Relaxed structures from a DFT study of an interstitial N2 molecule in amorphous In-Ga-Zn oxide (In:Ga:Zn = 5:1:3)

They can include metastable forms and reference structures, such as a clean host or a free molecule. Learned potentials proposed many of the starting structures, and made any amorphous part.

A periodic cell (Ga8In40N2O96Zn24), relaxed in r2SCAN:
170
Lattice="12.8931 0 0 0 12.8931 0 0 0 12.8931" pbc="T T T"
O 4.214 10.126 0.138
O 7.621 3.055 0.165
Zn 9.25 1.918 0.412
O 5.806 7.91 0.359
O 7.365 10.492 0.38
O 12.075 8.367 0.497
In 1.503 4.754 0.726
O 4.25 2.635 0.93
O 9.134 8.456 0.927
O 3.346 5.823 1.008
In 6.194 1.7 1.058
O 12.455 2.908 1.065
In 3.83 7.871 1.206
O 9.644 5.627 1.546
Zn 0.592 7.662 1.475
O 8.284 0.654 1.554
Zn 7.151 8.884 1.65
Zn 1.03 11.763 1.575
O 6.199 5.467 1.66
O 12.729 5.769 1.682
In 10.886 9.761 1.726
Zn 4.528 11.218 1.726
In 7.982 4.301 1.88
O 5.529 12.844 1.936
Zn 2.858 1.858 2.057
O 9.674 2.916 2.084
O 1.302 0.721 2.236
In 4.442 4.375 2.237
In 7.542 11.668 2.232
In 11.217 4.34 2.326
Ga 9.424 7.24 2.308
Ga 12.603 1.658 2.447
O 2.322 3.722 2.402
O 2.058 8.071 2.537
O 5.992 10.219 2.645
O 12.625 10.698 2.573
O 2.726 11.174 2.557
O 11.29 0.45 2.8
O 6.35 2.964 2.835
O 9.355 10.675 2.878
O 4.68 7.873 3.139
O 7.882 7.821 3.179
O 10.772 8.053 3.268
In 9.299 1.168 3.394
In 6.254 6.562 3.596
O 12.449 2.999 3.748
In 1.489 9.802 3.719
O 3.77 1.441 3.765
Zn 1.222 4.085 3.891
O 7.787 5.113 3.898
Zn 5.552 0.465 4.035
O 7.412 12.878 4.043
O 4.51 5.331 4.193
O 10.78 5.303 4.231
In 2.74 12.534 4.194
In 2.946 7.031 4.263
In 11.666 11.887 4.342
Zn 9.38 9.293 4.376
In 12.202 6.812 4.501
In 5.195 9.632 4.482
O 1.198 5.84 4.605
In 7.041 3.285 4.831
O 0.356 8.547 4.818
O 9.028 2.6 4.923
O 0.99 11.557 4.902
O 4.596 11.672 4.95
O 3.164 9.141 4.975
Zn 8.949 6.017 5.097
O 9.823 12.855 5.098
O 7.35 9.96 5.197
O 10.802 10.258 5.361
Zn 10.375 3.865 5.514
O 1.702 3.262 5.628
O 5.97 7.644 5.646
Zn 0.039 2.346 5.691
In 3.627 2.361 5.713
In 8.079 11.825 5.728
O 5.743 1.847 5.762
O 12.252 0.564 5.908
O 8.953 7.778 5.946
O 2.829 0.477 6.181
O 6.715 4.637 6.383
O 3.123 6.703 6.4
In 5.04 5.868 6.476
Ga 7.356 8.607 6.451
In 12.219 9.239 6.479
Zn 2.006 5.033 6.601
O 11.838 7.05 6.601
In 10.297 1.079 6.803
O 9.486 5.092 6.788
O 11.483 2.981 6.868
Zn 2.903 8.637 6.856
In 0.97 12.517 6.905
O 3.872 4.009 6.961
In 4.25 11.88 7.108
O 6.47 12.117 7.154
O 4.356 9.748 7.625
O 9.162 11.866 7.587
In 6.506 1.331 7.725
O 8.588 2.062 7.683
In 9.956 7.024 7.711
O 1.153 8.668 7.71
O 12.516 11.036 7.654
In 7.957 4.33 8.03
Zn 11.909 4.242 8.218
O 0.866 5.134 8.217
O 7.465 9.224 8.17
O 2.346 11.586 8.19
O 1.088 1.243 8.351
O 10.971 8.791 8.398
O 4.586 0.665 8.492
In 0.011 7.07 8.512
Ga 4.639 4.003 8.649
O 5.226 5.758 8.597
In 10.651 10.85 8.623
O 6.266 3.183 8.93
In 7.499 11.284 8.912
O 10.944 0.741 8.958
O 8.365 6.332 9.004
Zn 2.852 1.262 9.08
O 11.204 5.814 9.077
In 1.065 10.22 9.155
Ga 12.581 1.454 9.42
Ga 4.456 9.719 9.43
O 7.278 0.448 9.569
O 3.256 3.286 9.646
Zn 7.241 7.837 9.554
In 9.076 1.498 9.743
O 12.538 3.24 9.933
O 8.731 3.592 10.016
In 1.513 4.474 10.18
O 2.636 6.314 10.215
O 5.282 8.237 10.248
O 5.654 11.01 10.169
Zn 4.546 6.41 10.271
O 0.379 8.25 10.31
O 12.178 10.791 10.332
O 9.369 11.356 10.311
Zn 5.282 0.332 10.372
O 2.825 9.881 10.363
In 9.714 5.432 10.605
O 3.259 0.785 11.005
In 6.895 3.692 11.147
O 7.857 8.869 11.113
O 12.785 0.779 11.223
Ga 1.591 7.283 11.328
In 11.623 9.025 11.431
In 11.08 12.316 11.388
O 5.109 4.821 11.458
O 10.464 7.282 11.462
Zn 1.667 0.108 11.623
O 5.706 1.916 11.567
O 10.206 1.398 11.695
In 3.821 2.83 11.732
O 7.819 5.745 11.784
O 0.591 5.843 11.921
In 5.983 9.573 11.907
In 11.962 2.811 11.958
O 1.791 3.389 12.027
Zn 8.847 10.317 12.014
N 7.815 12.825 12.033
O 10.841 4.516 12.125
Ga 2.603 10.087 12.177
N 6.75 12.591 12.158
Zn 8.643 7.455 12.26
O 1.409 11.398 12.604
Zn 6.062 6.058 12.706
O 2.17 8.337 12.708
O 10.673 10.694 12.664
Zn 11.64 6.22 12.758

A periodic cell (Ga8In40N2O96Zn24), relaxed in HSE06:
170
Lattice="12.8931 0 0 0 12.8931 0 0 0 12.8931" pbc="T T T"
O 4.233 10.155 0.12
O 7.603 3.055 0.192
Zn 9.23 1.91 0.43
O 5.79 7.914 0.362
O 7.361 10.493 0.392
O 12.103 8.411 0.517
In 1.518 4.756 0.714
O 4.268 2.64 0.94
O 9.153 8.457 0.923
O 12.395 2.898 1.028
O 3.337 5.831 1.02
In 6.196 1.712 1.106
In 3.824 7.865 1.206
Zn 0.576 7.624 1.498
O 8.281 0.65 1.583
O 9.633 5.614 1.57
O 12.72 5.741 1.639
Zn 1.042 11.761 1.583
O 6.199 5.452 1.662
Zn 7.149 8.891 1.654
In 10.896 9.773 1.734
Zn 4.533 11.222 1.725
In 7.98 4.295 1.909
O 5.537 12.851 1.954
O 1.277 0.743 2.14
Zn 2.859 1.856 2.07
O 9.666 2.917 2.097
In 4.434 4.388 2.225
In 7.543 11.666 2.247
In 11.208 4.337 2.333
Ga 9.428 7.244 2.297
Ga 12.589 1.659 2.407
O 2.326 3.726 2.386
O 2.051 8.085 2.533
O 12.623 10.713 2.587
O 2.731 11.18 2.583
O 5.991 10.228 2.662
O 11.285 0.464 2.838
O 6.349 2.969 2.858
O 9.349 10.662 2.862
O 4.676 7.878 3.131
O 7.874 7.801 3.156
O 10.771 8.044 3.267
In 9.294 1.168 3.414
In 6.242 6.564 3.579
O 12.466 3.001 3.71
In 1.476 9.802 3.722
O 3.745 1.409 3.781
Zn 1.233 4.094 3.881
O 7.761 5.12 3.909
Zn 5.562 0.453 4.061
O 7.425 12.859 4.059
O 4.502 5.35 4.168
O 10.789 5.301 4.234
In 2.77 12.496 4.234
In 2.942 7.039 4.25
Zn 9.399 9.305 4.373
In 11.677 11.908 4.36
In 12.197 6.814 4.52
In 5.194 9.624 4.482
O 1.19 5.863 4.557
In 7.027 3.291 4.842
O 0.338 8.557 4.819
O 9.001 2.613 4.905
O 0.998 11.563 4.905
O 3.161 9.136 4.965
O 4.604 11.653 4.984
Zn 8.943 6.029 5.081
O 9.823 12.874 5.133
O 7.357 9.97 5.204
O 10.824 10.273 5.348
Zn 10.342 3.869 5.524
O 1.7 3.266 5.619
O 5.971 7.649 5.64
In 3.613 2.343 5.714
Zn 0.021 2.356 5.653
In 8.087 11.825 5.747
O 5.733 1.848 5.764
O 12.266 0.566 5.922
O 8.951 7.782 5.946
O 2.833 0.469 6.2
O 6.69 4.632 6.386
O 3.123 6.695 6.378
Ga 7.357 8.614 6.444
In 5.035 5.872 6.46
In 12.213 9.241 6.48
Zn 2.02 5.021 6.615
O 11.837 7.047 6.6
In 10.317 1.086 6.822
O 9.447 5.096 6.781
O 11.481 2.992 6.854
O 3.87 3.995 6.942
Zn 2.896 8.635 6.851
In 0.968 12.507 6.913
In 4.25 11.869 7.13
O 6.476 12.128 7.161
O 4.351 9.745 7.638
O 9.162 11.822 7.6
In 6.506 1.327 7.722
O 8.589 2.05 7.675
In 9.954 7.01 7.691
O 1.139 8.655 7.712
O 12.504 11.028 7.664
In 7.933 4.34 8.027
Zn 11.937 4.229 8.229
O 0.873 5.148 8.237
O 7.455 9.231 8.161
O 2.335 11.543 8.154
O 1.091 1.198 8.383
O 10.963 8.777 8.363
O 4.585 0.653 8.493
In 12.884 7.072 8.514
Ga 4.645 3.995 8.624
O 5.214 5.749 8.57
In 10.644 10.814 8.633
O 6.266 3.176 8.902
In 7.497 11.288 8.91
O 10.933 0.781 8.955
O 8.368 6.339 8.994
Zn 2.861 1.285 9.098
O 11.192 5.808 9.056
In 1.062 10.207 9.145
Ga 12.584 1.444 9.434
Ga 4.465 9.711 9.438
O 7.29 0.445 9.567
O 3.269 3.297 9.64
Zn 7.254 7.86 9.553
In 9.064 1.513 9.73
O 12.566 3.228 9.948
O 8.705 3.598 10.008
In 1.536 4.479 10.19
O 2.648 6.309 10.223
O 5.672 10.992 10.169
Zn 4.556 6.402 10.252
O 0.38 8.239 10.309
O 5.288 8.235 10.256
O 12.178 10.77 10.334
O 9.383 11.347 10.314
Zn 5.28 0.355 10.365
O 2.825 9.892 10.351
In 9.699 5.45 10.579
O 3.245 0.809 11.019
O 7.86 8.868 11.127
O 12.755 0.766 11.229
In 6.904 3.694 11.167
Ga 1.608 7.29 11.32
In 11.066 12.303 11.376
O 5.138 4.831 11.455
O 10.498 7.288 11.458
In 11.657 9.029 11.466
O 5.713 1.935 11.551
Zn 1.654 0.126 11.652
O 10.175 1.384 11.69
In 3.845 2.837 11.735
O 7.838 5.754 11.777
In 11.894 2.799 11.938
O 0.615 5.848 11.914
In 5.991 9.567 11.913
O 1.848 3.422 12.027
Zn 8.852 10.312 12.035
O 10.822 4.519 12.069
N 7.789 12.819 12.05
Ga 2.624 10.094 12.166
N 6.73 12.592 12.165
Zn 8.677 7.46 12.252
O 1.438 11.399 12.61
Zn 6.092 6.064 12.713
Zn 11.662 6.185 12.714
O 2.21 8.341 12.687
O 10.682 10.7 12.667
